Relaxed surfaces of ScWC2 (I41/amd)

Miller indices refer to the conventional cell with roughly a = 4.5 Å, c = 8.9 Å. A slab's termination, or an adsorbate's site, needn't be the most stable one. Unless it was free, the lattice is the bulk crystal's, which may come from another functional.

A (001) slab (12 C, 6 Sc and 6 W atoms), relaxed in r2SCAN:
24
Lattice="4.4213 0 0 0 4.4213 0 0 0 26.206" pbc="T T F"
C 0 1.105 7.518
Sc 0 3.316 7.454
C 2.211 3.316 7.459
W 2.211 1.105 7.674
W 0 1.105 9.747
C 2.211 1.105 9.658
C 0 3.316 9.779
Sc 2.211 3.316 9.786
C 0 1.105 11.938
Sc 2.211 1.105 11.984
W 0 3.316 11.984
C 2.211 3.316 12.036
Sc 0 1.105 14.222
C 0 3.316 14.17
W 2.211 3.316 14.222
C 2.211 1.105 14.268
Sc 0 3.316 16.42
C 2.211 3.316 16.427
C 0 1.105 16.548
W 2.211 1.105 16.459
W 0 1.105 18.532
C 2.211 1.105 18.688
C 0 3.316 18.747
Sc 2.211 3.316 18.752

A (100) slab (20 C, 10 Sc and 10 W atoms), relaxed in r2SCAN:
40
Lattice="4.4213 0 0 0 8.9684 0 0 0 23.7427" pbc="T T F"
Sc 3.316 1.159 7.383
C 3.316 3.456 7.437
C 1.105 5.512 7.437
Sc 1.105 7.81 7.383
C 1.105 1.239 7.476
C 3.316 7.73 7.476
W 1.105 3.405 7.699
W 3.316 5.564 7.699
C 3.316 1.064 9.614
C 1.105 3.341 9.643
C 3.316 5.627 9.643
C 1.105 7.904 9.614
W 1.105 1.045 9.691
Sc 3.316 3.284 9.717
Sc 1.105 5.684 9.717
W 3.316 7.924 9.691
C 1.105 1.131 11.871
Sc 3.316 1.118 11.871
W 1.105 3.407 11.871
C 3.316 3.424 11.871
C 1.105 5.545 11.871
W 3.316 5.562 11.871
C 3.316 7.837 11.871
Sc 1.105 7.85 11.871
Sc 3.316 3.284 14.025
Sc 1.105 5.684 14.025
W 1.105 1.045 14.051
C 3.316 1.064 14.129
C 1.105 3.341 14.099
C 3.316 5.627 14.099
C 1.105 7.904 14.129
W 3.316 7.924 14.051
W 1.105 3.405 16.044
W 3.316 5.564 16.044
C 1.105 1.239 16.267
C 3.316 3.456 16.305
C 1.105 5.512 16.305
C 3.316 7.73 16.267
Sc 3.316 1.159 16.359
Sc 1.105 7.81 16.359
